Relaxed structures from a DFT study of Ti on Ga's site at the threading edge (a-type) dislocation in GaN (P63mc)

They can include metastable forms and reference structures, such as a clean host or a free molecule. Learned potentials proposed many of the starting structures, and made any amorphous part.

The defect in the dipole's cell (Ga339N340Ti, charge -1), relaxed in r2SCAN:
680
Lattice="27.1054 0 -0.0001 1.511 27.6512 -0.0001 0 0 10.3674" pbc="T T T"
Ga 26.251 1.759 0
Ga 2.558 1.943 0.001
Ga 9.427 1.951 0
Ga 4.122 4.739 0.003
Ga 7.867 4.755 0.002
Ga 17.976 9.809 0.001
Ga 21.074 9.778 0.001
Ga 14.91 9.938 0.002
Ga 24.163 9.855 0.002
Ga 27.195 10.043 0.003
Ga 11.895 10.126 0.002
Ga 19.521 12.554 0
Ga 22.576 12.577 0
Ga 16.491 12.684 0
Ga 25.593 12.758 0.001
Ga 13.497 12.888 0.001
Ga 1.442 13.058 0
Ga 10.524 13.12 0.002
Ga 4.45 13.265 0.002
Ga 7.512 13.284 0.002
Ga 24.038 15.453 0
Ga 12.071 15.857 0.002
Ga 2.896 15.974 0.003
Ga 9.042 16.012 0.005
Ga 5.967 16.054 0.004
Ga 13.67 18.6 0.001
Ga 1.289 18.689 0.003
Ga 10.607 18.746 0.005
Ga 4.385 18.797 0.005
Ga 7.503 18.816 0.005
Ga 15.423 21.307 0.006
Ga 26.629 21.361 0.008
Ga 2.705 21.5 0.003
Ga 9.1 21.548 0.003
Ga 12.28 21.457 0.002
Ga 5.904 21.564 0.003
Ga 24.575 23.924 0
Ga 27.973 24.122 0.001
Ga 10.798 24.238 -0.001
Ga 4.209 24.256 0.001
Ga 7.506 24.294 0.001
Ga 26.15 26.673 0.001
Ga 12.549 26.847 -0.001
Ga 2.452 26.855 0.002
Ga 5.838 27.004 0
Ga 9.175 27.001 -0.001
N 17.977 9.814 1.946
N 21.077 9.78 1.946
N 14.905 9.949 1.949
N 24.169 9.859 1.946
N 11.877 10.14 1.948
N 27.211 10.052 1.946
N 3.035 10.376 1.927
N 8.942 10.416 1.928
N 5.988 10.65 1.904
N 19.524 12.561 1.935
N 22.572 12.584 1.935
N 16.499 12.699 1.942
N 25.583 12.772 1.941
N 13.505 12.909 1.946
N 1.436 13.067 1.939
N 10.53 13.132 1.941
N 4.438 13.293 1.933
N 7.525 13.312 1.934
N 21.035 15.295 1.91
N 18.039 15.422 1.931
N 24.027 15.468 1.933
N 15.074 15.675 1.942
N 26.977 15.783 1.94
N 12.081 15.876 1.944
N 2.889 15.99 1.942
N 9.054 16.029 1.944
N 5.97 16.068 1.944
N 19.57 18.098 1.902
N 22.489 18.117 1.91
N 16.674 18.427 1.928
N 25.375 18.501 1.929
N 13.669 18.619 1.944
N 1.297 18.7 1.945
N 4.389 18.804 1.949
N 7.508 18.823 1.949
N 10.613 18.758 1.948
N 18.538 21.13 1.908
N 23.519 21.184 1.942
N 19.523 1.527 1.962
N 16.195 1.584 1.963
N 22.86 1.574 1.964
N 12.819 1.747 1.964
N 26.255 1.732 1.965
N 2.564 1.918 1.968
N 9.422 1.93 1.968
N 5.997 2.095 1.975
N 17.884 4.276 1.96
N 21.165 4.263 1.96
N 24.473 4.336 1.962
N 14.589 4.369 1.961
N 0.732 4.499 1.965
N 11.244 4.535 1.965
N 4.17 4.712 1.974
N 7.82 4.729 1.974
N 19.525 7.008 1.954
N 22.733 7.031 1.955
N 16.324 7.071 1.955
N 25.954 7.145 1.956
N 13.122 7.209 1.957
N 2.093 7.362 1.955
N 9.893 7.411 1.955
N 5.212 7.797 1.955
N 6.78 7.807 1.955
N 15.448 21.304 1.959
N 26.624 21.355 1.962
N 2.703 21.494 1.957
N 9.105 21.544 1.955
N 12.29 21.454 1.954
N 5.906 21.559 1.956
N 21.031 23.626 1.968
N 17.501 23.881 1.958
N 24.583 23.908 1.966
N 14.122 24.069 1.958
N 27.977 24.095 1.962
N 4.21 24.235 1.962
N 10.801 24.22 1.96
N 7.509 24.279 1.962
N 19.351 26.453 1.964
N 22.72 26.456 1.967
N 15.937 26.637 1.962
N 26.152 26.644 1.966
N 2.453 26.825 1.965
N 12.55 26.821 1.963
N 5.836 26.978 1.967
N 9.18 26.977 1.967
Ga 19.919 19.934 2.432
Ga 22.156 19.961 2.42
Ga 17.854 0.663 2.587
Ga 21.195 0.663 2.589
Ga 14.474 0.824 2.591
Ga 24.589 0.825 2.593
Ga 0.892 1.008 2.595
Ga 11.085 1.007 2.593
Ga 4.31 1.179 2.593
Ga 7.681 1.179 2.592
Ga 16.221 3.433 2.591
Ga 19.523 3.375 2.591
Ga 22.831 3.42 2.592
Ga 12.884 3.587 2.592
Ga 26.186 3.568 2.594
Ga 2.483 3.757 2.599
Ga 9.5 3.772 2.597
Ga 5.996 3.972 2.599
Ga 17.911 6.12 2.593
Ga 21.136 6.106 2.593
Ga 14.689 6.214 2.592
Ga 24.373 6.178 2.593
Ga 0.527 6.335 2.593
Ga 11.451 6.376 2.592
Ga 3.817 6.535 2.595
Ga 8.175 6.554 2.595
Ga 19.521 8.849 2.595
Ga 16.404 8.915 2.596
Ga 22.649 8.871 2.595
Ga 25.755 8.983 2.597
Ga 13.324 9.053 2.597
Ga 1.699 9.188 2.6
Ga 10.291 9.244 2.599
Ga 4.61 9.555 2.593
Ga 7.377 9.57 2.593
Ga 17.981 11.65 2.594
Ga 21.057 11.614 2.592
Ga 24.129 11.695 2.594
Ga 14.944 11.795 2.595
Ga 27.151 11.898 2.595
Ga 11.944 11.993 2.595
Ga 3.005 12.199 2.595
Ga 8.971 12.238 2.595
Ga 5.986 12.406 2.595
Ga 19.514 14.384 2.585
Ga 22.572 14.408 2.586
Ga 16.496 14.535 2.591
Ga 25.583 14.61 2.592
Ga 13.519 14.759 2.592
Ga 1.436 14.901 2.593
Ga 10.525 14.965 2.595
Ga 4.445 15.098 2.597
Ga 7.504 15.117 2.597
Ga 21.041 17.097 2.567
Ga 18.055 17.248 2.579
Ga 24.019 17.298 2.58
Ga 15.118 17.523 2.587
Ga 26.938 17.625 2.587
Ga 12.104 17.714 2.593
Ga 2.864 17.814 2.596
Ga 5.951 17.89 2.596
Ga 9.046 17.853 2.596
Ga 16.938 20.24 2.592
Ga 25.116 20.314 2.593
Ga 13.826 20.449 2.593
Ga 1.143 20.522 2.596
Ga 4.318 20.631 2.595
Ga 10.675 20.588 2.593
Ga 7.502 20.652 2.594
Ga 19.158 22.899 2.573
Ga 22.934 22.916 2.587
Ga 15.748 23.12 2.582
Ga 26.337 23.162 2.588
Ga 2.574 23.319 2.591
Ga 12.423 23.283 2.588
Ga 5.868 23.391 2.592
Ga 9.14 23.377 2.591
Ga 21.036 25.527 2.578
Ga 17.6 25.713 2.586
Ga 24.483 25.729 2.592
Ga 14.202 25.899 2.59
Ga 27.895 25.919 2.594
Ga 4.173 26.071 2.592
Ga 7.507 26.119 2.591
Ga 10.834 26.059 2.591
N 17.914 6.124 4.546
N 21.129 6.112 4.546
N 14.712 6.214 4.545
N 24.348 6.182 4.545
N 0.447 6.326 4.543
N 11.535 6.363 4.543
N 3.561 6.493 4.524
N 8.438 6.511 4.524
N 19.517 8.842 4.539
N 16.404 8.903 4.539
N 22.643 8.863 4.539
N 13.341 9.038 4.539
N 25.74 8.97 4.538
N 1.662 9.168 4.534
N 10.332 9.22 4.536
N 4.538 9.539 4.505
N 7.452 9.554 4.506
N 17.968 11.63 4.533
N 21.056 11.596 4.532
N 24.138 11.675 4.532
N 14.936 11.778 4.537
N 27.157 11.881 4.535
N 11.939 11.972 4.538
N 3.003 12.192 4.526
N 8.977 12.231 4.527
N 5.988 12.37 4.515
N 19.5 14.351 4.518
N 22.586 14.374 4.519
N 16.489 14.523 4.529
N 25.591 14.597 4.53
N 13.51 14.739 4.537
N 1.445 14.888 4.532
N 10.518 14.953 4.536
N 4.453 15.08 4.531
N 7.498 15.1 4.532
N 21.034 17.017 4.484
N 18.078 17.246 4.508
N 23.995 17.293 4.51
N 15.134 17.51 4.533
N 26.927 17.611 4.533
N 12.109 17.703 4.54
N 2.861 17.804 4.539
N 9.044 17.844 4.54
N 5.949 17.883 4.54
N 20.241 19.862 4.503
N 21.811 19.877 4.497
N 17.107 20.244 4.541
N 24.955 20.305 4.547
N 13.881 20.446 4.548
N 4.303 20.634 4.549
N 10.691 20.588 4.548
N 7.501 20.654 4.548
N 19.202 22.93 4.547
N 15.772 23.131 4.549
N 17.848 0.692 4.555
N 21.199 0.694 4.557
N 14.472 0.85 4.554
N 24.589 0.855 4.556
N 0.891 1.036 4.559
N 11.086 1.032 4.557
N 4.315 1.212 4.563
N 7.676 1.21 4.562
N 19.521 3.392 4.552
N 22.83 3.441 4.553
N 16.22 3.45 4.552
N 12.891 3.602 4.553
N 26.178 3.588 4.554
N 2.471 3.771 4.562
N 9.514 3.783 4.562
N 5.997 4.032 4.575
N 28.197 20.522 4.551
N 22.868 22.96 4.557
N 26.312 23.178 4.555
N 2.566 23.336 4.554
N 12.431 23.296 4.552
N 5.866 23.405 4.553
N 9.142 23.39 4.552
N 21.035 25.573 4.557
N 17.603 25.737 4.553
N 24.475 25.756 4.559
N 14.204 25.922 4.554
N 27.891 25.947 4.557
N 4.176 26.099 4.558
N 7.507 26.14 4.556
N 10.832 26.082 4.556
Ga 4.883 7.716 5.089
Ga 7.11 7.729 5.09
Ga 19.524 1.547 5.18
Ga 16.194 1.607 5.18
Ga 22.861 1.6 5.182
Ga 12.823 1.768 5.182
Ga 26.249 1.756 5.184
Ga 2.557 1.94 5.185
Ga 9.428 1.949 5.183
Ga 5.996 2.126 5.181
Ga 17.885 4.289 5.181
Ga 21.163 4.278 5.182
Ga 14.596 4.382 5.18
Ga 24.465 4.354 5.181
Ga 0.71 4.512 5.18
Ga 11.266 4.544 5.178
Ga 4.121 4.739 5.186
Ga 7.867 4.754 5.186
Ga 19.524 7.014 5.183
Ga 22.719 7.038 5.182
Ga 16.337 7.074 5.182
Ga 25.909 7.149 5.181
Ga 13.169 7.208 5.18
Ga 1.944 7.355 5.182
Ga 10.043 7.4 5.182
Ga 17.975 9.809 5.185
Ga 21.074 9.778 5.185
Ga 14.912 9.942 5.185
Ga 24.163 9.857 5.186
Ga 27.192 10.049 5.186
Ga 11.896 10.128 5.186
Ga 3.01 10.377 5.182
Ga 8.968 10.414 5.182
Ga 5.989 10.575 5.171
Ga 19.52 12.551 5.184
Ga 22.578 12.576 5.185
Ga 16.497 12.694 5.184
Ga 25.586 12.771 5.185
Ga 13.5 12.893 5.185
Ga 1.441 13.061 5.185
Ga 10.525 13.121 5.186
Ga 4.449 13.267 5.186
Ga 7.512 13.285 5.186
Ga 21.038 15.271 5.183
Ga 18.054 15.427 5.178
Ga 24.016 15.478 5.181
Ga 15.076 15.66 5.182
Ga 26.977 15.773 5.185
Ga 12.077 15.86 5.187
Ga 2.893 15.975 5.188
Ga 9.044 16.013 5.189
Ga 5.966 16.055 5.188
Ga 19.65 18.106 5.173
Ga 22.411 18.128 5.169
Ga 16.728 18.407 5.183
Ga 25.326 18.48 5.194
Ga 13.693 18.601 5.187
Ga 1.27 18.685 5.19
Ga 10.618 18.746 5.189
Ga 4.377 18.797 5.189
Ga 7.504 18.816 5.189
Ga 18.851 21.095 5.18
Ga 23.2 21.117 5.188
Ga 15.557 21.286 5.172
Ga 26.509 21.335 5.182
Ga 12.325 21.449 5.183
Ga 2.662 21.493 5.186
Ga 9.111 21.545 5.185
Ga 5.894 21.561 5.186
Ga 21.045 23.686 5.179
Ga 17.525 23.886 5.178
Ga 24.552 23.907 5.189
Ga 14.138 24.078 5.181
Ga 27.955 24.104 5.186
Ga 4.201 24.249 5.185
Ga 10.805 24.231 5.183
Ga 7.506 24.29 5.185
Ga 19.351 26.482 5.177
Ga 22.724 26.486 5.179
Ga 15.942 26.658 5.181
Ga 26.144 26.665 5.186
Ga 2.446 26.847 5.185
Ga 12.553 26.841 5.183
Ga 5.837 27 5.184
Ga 9.176 26.997 5.183
N 19.524 1.528 7.146
N 16.195 1.585 7.147
N 22.86 1.575 7.148
N 12.818 1.748 7.147
N 26.254 1.732 7.148
N 17.884 4.276 7.143
N 21.165 4.264 7.143
N 24.473 4.337 7.145
N 14.589 4.369 7.145
N 0.732 4.499 7.149
N 11.244 4.535 7.148
N 19.525 7.009 7.138
N 22.733 7.032 7.138
N 16.324 7.072 7.139
N 25.954 7.146 7.14
N 13.122 7.209 7.141
N 2.093 7.362 7.138
N 9.893 7.411 7.139
N 5.212 7.797 7.138
N 6.78 7.807 7.138
N 17.977 9.815 7.13
N 21.077 9.781 7.129
N 14.905 9.95 7.132
N 24.169 9.861 7.13
N 11.877 10.14 7.131
N 27.211 10.053 7.128
N 3.035 10.376 7.111
N 8.942 10.416 7.111
N 5.988 10.65 7.088
N 19.524 12.563 7.12
N 22.571 12.586 7.12
N 16.499 12.7 7.124
N 25.582 12.775 7.123
N 13.505 12.909 7.129
N 1.436 13.067 7.123
N 10.53 13.132 7.125
N 4.438 13.293 7.117
N 7.525 13.312 7.117
N 21.033 15.3 7.104
N 18.04 15.426 7.109
N 24.024 15.473 7.109
N 15.074 15.677 7.125
N 26.976 15.785 7.125
N 12.081 15.876 7.128
N 2.888 15.991 7.126
N 9.054 16.03 7.127
N 5.969 16.068 7.127
N 19.564 18.121 7.08
N 22.482 18.13 7.068
N 16.675 18.428 7.117
N 25.369 18.501 7.125
N 13.67 18.619 7.128
N 1.292 18.698 7.129
N 4.387 18.804 7.132
N 7.507 18.823 7.132
N 10.613 18.758 7.131
N 18.563 21.151 7.104
N 23.465 21.167 7.097
N 15.453 21.307 7.116
N 26.606 21.353 7.122
N 2.697 21.493 7.135
N 9.105 21.544 7.137
N 12.292 21.455 7.132
N 5.904 21.559 7.137
N 17.498 23.886 7.142
N 14.123 24.068 7.142
N 27.975 24.092 7.144
N 4.209 24.234 7.145
N 10.801 24.219 7.143
N 7.508 24.278 7.145
N 19.352 26.456 7.15
N 15.936 26.639 7.145
N 26.151 26.642 7.148
N 2.452 26.824 7.148
N 12.55 26.821 7.146
N 9.179 26.977 7.15
N 2.564 1.918 7.152
N 9.422 1.93 7.151
N 5.997 2.095 7.158
N 4.17 4.712 7.157
N 7.82 4.729 7.158
N 21.032 23.634 7.155
N 24.579 23.901 7.151
N 22.72 26.457 7.151
N 5.836 26.978 7.15
Ga 21.036 17.115 7.749
Ga 16.937 20.252 7.746
Ga 17.854 0.664 7.772
Ga 21.196 0.664 7.773
Ga 14.473 0.826 7.773
Ga 24.589 0.825 7.776
Ga 0.892 1.007 7.778
Ga 11.085 1.008 7.776
Ga 4.31 1.179 7.776
Ga 7.681 1.179 7.775
Ga 16.221 3.433 7.774
Ga 19.523 3.375 7.775
Ga 22.831 3.42 7.775
Ga 12.884 3.588 7.776
Ga 26.186 3.568 7.777
Ga 2.483 3.756 7.782
Ga 9.5 3.772 7.781
Ga 5.996 3.972 7.782
Ga 17.911 6.12 7.776
Ga 21.136 6.106 7.776
Ga 14.689 6.214 7.776
Ga 24.373 6.178 7.776
Ga 0.527 6.335 7.776
Ga 11.451 6.376 7.776
Ga 3.817 6.535 7.778
Ga 8.175 6.554 7.779
Ga 19.521 8.85 7.778
Ga 16.404 8.915 7.779
Ga 22.649 8.872 7.779
Ga 25.755 8.984 7.781
Ga 13.324 9.054 7.78
Ga 1.699 9.189 7.783
Ga 10.291 9.244 7.783
Ga 4.609 9.555 7.777
Ga 7.377 9.57 7.777
Ga 21.057 11.615 7.776
Ga 17.98 11.651 7.777
Ga 24.129 11.697 7.778
Ga 14.944 11.795 7.778
Ga 27.149 11.899 7.778
Ga 11.944 11.993 7.778
Ga 3.005 12.199 7.779
Ga 8.971 12.238 7.779
Ga 5.986 12.406 7.779
Ga 19.511 14.387 7.772
Ga 22.574 14.412 7.772
Ga 16.497 14.537 7.773
Ga 25.579 14.613 7.775
Ga 13.519 14.759 7.776
Ga 1.435 14.902 7.778
Ga 10.525 14.965 7.779
Ga 4.444 15.098 7.781
Ga 7.504 15.118 7.781
Ga 18.061 17.252 7.769
Ga 24.001 17.303 7.777
Ga 15.117 17.523 7.774
Ga 26.935 17.625 7.781
Ga 12.104 17.714 7.777
Ga 2.862 17.815 7.78
Ga 5.95 17.89 7.78
Ga 9.046 17.854 7.779
Ga 19.913 19.947 7.752
Ga 22.175 19.936 7.83
Ga 25.099 20.324 7.78
Ga 1.133 20.524 7.771
Ga 13.829 20.453 7.766
Ga 4.315 20.631 7.775
Ga 10.676 20.589 7.772
Ga 7.501 20.652 7.775
Ga 19.164 22.911 7.751
Ga 22.934 22.904 7.784
Ga 15.75 23.118 7.761
Ga 26.338 23.157 7.772
Ga 2.573 23.317 7.773
Ga 12.423 23.283 7.77
Ga 5.868 23.39 7.774
Ga 9.14 23.377 7.773
Ga 21.039 25.528 7.769
Ga 17.598 25.715 7.765
Ga 24.482 25.725 7.774
Ga 14.202 25.9 7.771
Ga 27.895 25.918 7.775
Ga 4.173 26.071 7.775
Ga 7.507 26.119 7.774
Ga 10.834 26.059 7.773
N 17.85 0.69 9.74
N 21.2 0.695 9.741
N 14.471 0.855 9.737
N 24.592 0.861 9.739
N 0.893 1.042 9.742
N 11.084 1.036 9.74
N 4.316 1.215 9.746
N 7.676 1.213 9.746
N 19.521 3.392 9.736
N 22.83 3.442 9.737
N 16.221 3.45 9.736
N 12.891 3.604 9.737
N 26.179 3.59 9.738
N 2.472 3.773 9.746
N 9.513 3.784 9.745
N 17.914 6.124 9.73
N 21.129 6.112 9.73
N 14.712 6.213 9.729
N 24.348 6.182 9.729
N 0.447 6.326 9.726
N 11.534 6.363 9.726
N 3.562 6.493 9.707
N 8.438 6.511 9.707
N 19.517 8.841 9.723
N 16.404 8.902 9.723
N 22.642 8.862 9.722
N 13.339 9.035 9.723
N 25.74 8.969 9.721
N 1.663 9.165 9.718
N 10.331 9.219 9.719
N 4.539 9.538 9.689
N 7.452 9.553 9.689
N 17.969 11.63 9.717
N 21.055 11.595 9.715
N 24.137 11.674 9.716
N 14.932 11.77 9.72
N 27.163 11.872 9.718
N 11.936 11.969 9.722
N 3.005 12.19 9.71
N 8.976 12.229 9.711
N 5.988 12.368 9.699
N 19.499 14.355 9.704
N 22.586 14.377 9.704
N 16.474 14.505 9.711
N 25.61 14.573 9.712
N 13.499 14.731 9.72
N 1.452 14.884 9.717
N 10.513 14.95 9.719
N 4.456 15.078 9.715
N 7.497 15.098 9.715
N 21.038 17.056 9.67
N 18.029 17.203 9.695
N 24.05 17.234 9.698
N 15.094 17.49 9.716
N 26.955 17.605 9.72
N 12.091 17.698 9.723
N 2.875 17.801 9.722
N 9.038 17.841 9.723
N 5.953 17.88 9.723
N 19.56 19.829 9.686
N 22.376 19.824 9.685
N 16.844 20.234 9.704
N 25.182 20.338 9.721
N 13.799 20.449 9.725
N 1.17 20.527 9.726
N 4.328 20.634 9.729
N 10.664 20.587 9.728
N 7.5 20.654 9.729
N 19.189 22.959 9.718
N 22.922 22.968 9.749
N 15.749 23.142 9.736
N 26.346 23.199 9.741
N 2.58 23.344 9.738
N 12.42 23.302 9.736
N 5.871 23.408 9.736
N 9.139 23.393 9.735
N 21.044 25.567 9.746
N 17.596 25.754 9.735
N 24.487 25.771 9.74
N 14.198 25.933 9.736
N 27.901 25.961 9.739
N 4.18 26.104 9.741
N 7.507 26.144 9.739
N 10.829 26.087 9.739
N 5.997 4.033 9.758
Ga 4.884 7.716 10.273
Ga 7.11 7.729 10.273
Ga 16.683 18.391 10.349
Ga 25.346 18.494 10.348
Ti 18.558 21.105 10.301
Ga 19.525 1.547 10.364
Ga 16.195 1.606 10.364
Ga 22.862 1.601 10.365
Ga 12.821 1.771 10.366
Ga 5.997 2.128 10.365
Ga 17.885 4.289 10.365
Ga 21.163 4.278 10.365
Ga 14.597 4.382 10.363
Ga 24.465 4.354 10.365
Ga 0.71 4.513 10.363
Ga 11.265 4.545 10.362
Ga 19.524 7.014 10.366
Ga 22.719 7.037 10.366
Ga 16.337 7.073 10.365
Ga 25.909 7.148 10.365
Ga 13.169 7.206 10.364
Ga 1.945 7.354 10.366
Ga 10.043 7.399 10.365
Ga 3.011 10.376 10.365
Ga 8.968 10.413 10.366
Ga 5.989 10.574 10.355
Ga 21.039 15.292 10.354
Ga 18.034 15.407 10.364
Ga 15.064 15.649 10.365
Ga 26.982 15.771 10.364
Ga 19.603 18.081 10.356
Ga 22.476 18.134 10.35
Ga 23.439 21.12 10.357
Ga 21.065 23.663 10.357
Ga 17.511 23.919 10.359
Ga 14.123 24.094 10.364
Ga 19.357 26.479 10.359
Ga 22.729 26.485 10.362
Ga 15.936 26.667 10.366
